Relaxed structures: Cmcm CrB(111) on Cc Ga2Se3(010)

5 cells of CrB(111) on 2 of Ga2Se3(010), with [3-1-2] along [001]; the film is strained by +4.3% and −2.2% in the plane and −0.4% along its normal. The learned potential PET-MAD placed the film on the substrate, for up to three pairs of terminations. DFT then relaxed up to 6 Å on each side of the interface, with the rest of the substrate held and the rest of the film rigid, and the same atoms of each slab alone.

The interface (60 B, 60 Cr, 32 Ga and 48 Se atoms), relaxed in r2SCAN+rVV10:
200
Lattice="6.6577 0 0 2.3739 12.6542 0 0 0 48" pbc="T T F"
Se 2.2 5.337 7.061
Se 6.716 11.664 7.061
Se 6.774 2.292 7.213
Se 4.632 8.619 7.213
Ga 6.29 0.073 7.668
Ga 4.148 6.401 7.668
Se 3.291 2.235 9.046
Se 7.807 8.562 9.046
Ga 5.602 2.98 9.149
Ga 1.281 6.078 9.129
Ga 3.46 9.307 9.149
Ga 5.796 12.405 9.129
Se 5.573 5.409 9.334
Se 3.431 11.736 9.334
Ga 2.27 3.164 11.072
Se 2.345 5.493 11.145
Ga 6.786 9.491 11.072
Se 6.861 11.82 11.145
Se 6.7 2.112 11.163
Se 4.558 8.439 11.163
Se 3.365 2.11 13.006
Se 5.708 5.497 13.026
Se 7.881 8.437 13.006
Se 3.566 11.824 13.026
Ga 5.58 3.166 13.07
Ga 3.438 9.492 13.07
Se 2.21 5.426 14.888
Se 6.726 11.754 14.888
Ga 2.296 2.971 15.035
Ga 4.553 6.135 14.963
Ga 6.811 9.298 15.035
Ga 2.412 12.462 14.963
Se 6.61 2.263 15.11
Se 4.468 8.59 15.11
Ga 3.322 0.002 16.928
Ga 7.838 6.329 16.928
Se 3.45 2.333 16.972
Se 5.623 5.274 16.992
Se 7.966 8.66 16.972
Se 3.481 11.601 16.992
Se 2.294 5.274 18.839
Se 6.81 11.601 18.839
Ga 6.651 0.002 18.903
Se 6.779 2.333 18.859
Ga 4.509 6.329 18.903
Se 4.637 8.66 18.859
Se 3.281 2.263 20.721
Se 7.797 8.59 20.721
Ga 5.624 2.971 20.796
Ga 3.482 9.298 20.796
Se 5.539 5.426 20.943
Ga 1.224 6.135 20.868
Se 3.397 11.754 20.943
Ga 5.74 12.462 20.868
Se 6.694 2.11 22.825
Ga 2.251 3.166 22.761
Se 2.379 5.497 22.805
Se 4.552 8.437 22.825
Ga 6.767 9.492 22.761
Se 6.895 11.824 22.805
Se 3.381 2.064 24.633
Ga 5.567 3.183 24.72
Se 5.665 5.512 24.66
Se 7.868 8.458 24.687
Ga 3.43 9.51 24.745
Se 3.553 11.846 24.72
Se 2.079 5.447 26.32
Ga 4.399 6.094 26.547
Ga 2.254 3.046 26.555
Se 6.676 11.709 26.575
Ga 2.36 12.499 26.636
Se 6.598 2.317 26.787
Se 4.407 8.574 26.791
Ga 6.761 9.261 26.757
Se 3.574 2.418 28.455
Ga 3.375 0.054 28.586
Se 8.088 8.276 28.582
Ga 1.369 5.596 28.699
Se 5.446 5.648 28.708
Se 3.032 11.469 28.868
B 0.732 2.872 30.443
B 6.984 7.927 30.385
B 4.336 0.266 30.502
B 3.834 5.377 30.46
B 3.661 10.303 30.486
Cr 5.098 7.049 30.743
Cr 8.265 9.606 30.705
Cr 4.68 12.097 30.703
Cr 5.414 2.046 30.771
Cr 1.901 4.578 30.793
B 0.778 1.231 30.946
Cr 2.774 1.976 30.959
B 3.917 3.769 31.027
Cr 5.939 4.465 31.015
B 3.613 8.709 30.965
B 6.719 11.254 31.002
Cr 8.698 12.042 31.037
B 7.101 6.296 31.076
Cr 2.45 6.967 31.094
Cr 5.576 9.473 31.103
B 6.277 1.091 32.374
B 2.758 3.62 32.406
B 5.88 6.168 32.406
B 2.37 8.693 32.38
B 5.505 11.205 32.394
Cr 4.261 0.301 32.575
Cr 0.745 2.858 32.596
Cr 3.884 5.394 32.626
Cr 7.018 7.925 32.608
Cr 3.495 10.443 32.616
Cr 1.617 0.293 32.914
Cr 4.756 2.831 32.899
Cr 1.234 5.355 32.958
Cr 4.368 7.877 32.984
Cr 7.524 10.412 32.953
B 2.782 2.025 33.115
B 5.91 4.571 33.132
B 2.395 7.106 33.146
B 5.534 9.624 33.148
B 8.675 12.163 33.138
B 1.529 1.961 34.371
B 4.66 4.493 34.382
B 7.79 7.034 34.385
B 4.273 9.562 34.388
B 7.415 12.093 34.379
Cr 6.212 1.179 34.526
Cr 2.691 3.702 34.536
Cr 5.824 6.237 34.542
Cr 2.301 8.775 34.541
Cr 5.445 11.307 34.539
Cr 3.54 1.144 34.942
Cr 6.678 3.675 34.942
Cr 3.158 6.206 34.942
Cr 6.296 8.736 34.942
Cr 2.776 11.267 34.942
B 1.562 0.358 35.106
B 4.7 2.889 35.106
B 1.18 5.42 35.106
B 4.318 7.951 35.106
B 7.456 10.482 35.106
B 0.303 0.284 36.35
B 3.441 2.815 36.35
B 6.579 5.346 36.35
B 3.059 7.877 36.35
B 6.197 10.408 36.35
Cr 1.464 2.03 36.515
Cr 4.601 4.56 36.515
Cr 7.739 7.091 36.515
Cr 4.22 9.622 36.515
Cr 7.357 12.153 36.515
Cr 5.465 1.989 36.899
Cr 1.946 4.52 36.899
Cr 5.083 7.051 36.899
Cr 8.221 9.581 36.899
Cr 4.702 12.112 36.899
B 3.482 1.21 37.064
B 6.62 3.741 37.064
B 3.1 6.271 37.064
B 6.238 8.802 37.064
B 2.719 11.333 37.064
B 2.234 1.132 38.316
B 5.372 3.663 38.316
B 1.852 6.194 38.316
B 4.99 8.725 38.316
B 8.128 11.255 38.316
Cr 0.237 0.36 38.512
Cr 3.375 2.891 38.512
Cr 6.513 5.421 38.512
Cr 2.993 7.952 38.512
Cr 6.131 10.483 38.512
Cr 4.26 0.314 38.823
Cr 0.74 2.845 38.823
Cr 3.878 5.375 38.823
Cr 7.016 7.906 38.823
Cr 3.496 10.437 38.823
B 5.376 2.073 39.034
B 1.856 4.603 39.034
B 4.994 7.134 39.034
B 8.132 9.665 39.034
B 4.612 12.196 39.034
Cr 2.188 1.243 40.388
Cr 5.326 3.774 40.388
Cr 1.806 6.305 40.388
Cr 4.944 8.836 40.388
Cr 8.082 11.366 40.388
B 4.218 1.955 40.51
B 7.356 4.486 40.51
B 3.836 7.016 40.51
B 6.974 9.547 40.51
B 3.454 12.078 40.51
Cr 6.236 1.148 40.643
Cr 2.716 3.679 40.643
Cr 5.854 6.21 40.643
Cr 2.334 8.741 40.643
Cr 5.472 11.271 40.643
B 4.269 0.295 40.971
B 0.749 2.826 40.971
B 3.887 5.357 40.971
B 7.025 7.887 40.971
B 3.505 10.418 40.971

The strained slab of Cmcm CrB(111) alone (60 B and 60 Cr atoms), relaxed in r2SCAN+rVV10:
120
Lattice="6.6577 0 0 2.3739 12.6542 0 0 0 24" pbc="T T F"
B 4.234 0.36 6.733
B 0.714 2.891 6.733
B 3.852 5.422 6.733
B 6.99 7.953 6.733
B 3.47 10.484 6.733
Cr 5.394 2.058 7.08
Cr 1.874 4.589 7.08
Cr 5.012 7.12 7.08
Cr 8.15 9.651 7.08
Cr 4.63 12.182 7.08
B 0.76 1.228 7.165
B 3.898 3.758 7.165
B 7.036 6.289 7.165
B 3.516 8.82 7.165
B 6.654 11.351 7.165
Cr 2.773 1.951 7.326
Cr 5.911 4.482 7.326
Cr 2.391 7.013 7.326
Cr 5.529 9.543 7.326
Cr 8.667 12.074 7.326
B 6.258 1.107 8.663
B 2.738 3.638 8.663
B 5.876 6.169 8.663
B 2.357 8.7 8.663
B 5.494 11.231 8.663
Cr 4.233 0.336 8.903
Cr 0.713 2.867 8.903
Cr 3.851 5.398 8.903
Cr 6.989 7.929 8.903
Cr 3.469 10.46 8.903
Cr 1.609 0.301 9.189
Cr 4.746 2.832 9.189
Cr 1.226 5.363 9.189
Cr 4.364 7.894 9.189
Cr 7.502 10.425 9.189
B 2.755 2.05 9.4
B 5.893 4.581 9.4
B 2.373 7.112 9.4
B 5.511 9.642 9.4
B 8.649 12.173 9.4
B 1.504 1.977 10.654
B 4.642 4.508 10.654
B 7.78 7.039 10.654
B 4.26 9.57 10.654
B 7.398 12.101 10.654
Cr 6.192 1.189 10.808
Cr 2.672 3.72 10.808
Cr 5.81 6.25 10.808
Cr 2.29 8.781 10.808
Cr 5.428 11.312 10.808
Cr 3.519 1.156 11.214
Cr 6.657 3.687 11.214
Cr 3.137 6.217 11.214
Cr 6.275 8.748 11.214
Cr 2.755 11.279 11.214
B 1.542 0.37 11.378
B 4.68 2.901 11.378
B 1.16 5.431 11.378
B 4.298 7.962 11.378
B 7.436 10.493 11.378
B 0.283 0.296 12.622
B 3.421 2.827 12.622
B 6.559 5.358 12.622
B 3.039 7.889 12.622
B 6.177 10.42 12.622
Cr 1.443 2.041 12.787
Cr 4.581 4.572 12.787
Cr 7.719 7.103 12.787
Cr 4.199 9.634 12.787
Cr 7.337 12.165 12.787
Cr 5.445 2.001 13.171
Cr 1.925 4.532 13.171
Cr 5.063 7.062 13.171
Cr 8.201 9.593 13.171
Cr 4.681 12.124 13.171
B 3.462 1.221 13.336
B 6.6 3.752 13.336
B 3.08 6.283 13.336
B 6.218 8.814 13.336
B 2.698 11.345 13.336
B 2.214 1.144 14.588
B 5.352 3.675 14.588
B 1.832 6.205 14.588
B 4.97 8.736 14.588
B 8.108 11.267 14.588
Cr 0.217 0.371 14.785
Cr 3.355 2.902 14.785
Cr 6.492 5.433 14.785
Cr 2.973 7.964 14.785
Cr 6.11 10.495 14.785
Cr 4.24 0.325 15.095
Cr 0.72 2.856 15.095
Cr 3.858 5.387 15.095
Cr 6.996 7.918 15.095
Cr 3.476 10.449 15.095
B 5.356 2.084 15.306
B 1.836 4.615 15.306
B 4.974 7.146 15.306
B 8.112 9.677 15.306
B 4.592 12.208 15.306
Cr 2.168 1.255 16.66
Cr 5.306 3.786 16.66
Cr 1.786 6.316 16.66
Cr 4.924 8.847 16.66
Cr 8.062 11.378 16.66
B 4.198 1.966 16.782
B 7.336 4.497 16.782
B 3.816 7.028 16.782
B 6.954 9.559 16.782
B 3.434 12.09 16.782
Cr 6.216 1.16 16.915
Cr 2.696 3.691 16.915
Cr 5.834 6.221 16.915
Cr 2.314 8.752 16.915
Cr 5.452 11.283 16.915
B 4.248 0.307 17.243
B 0.728 2.837 17.243
B 3.866 5.368 17.243
B 7.004 7.899 17.243
B 3.484 10.43 17.243
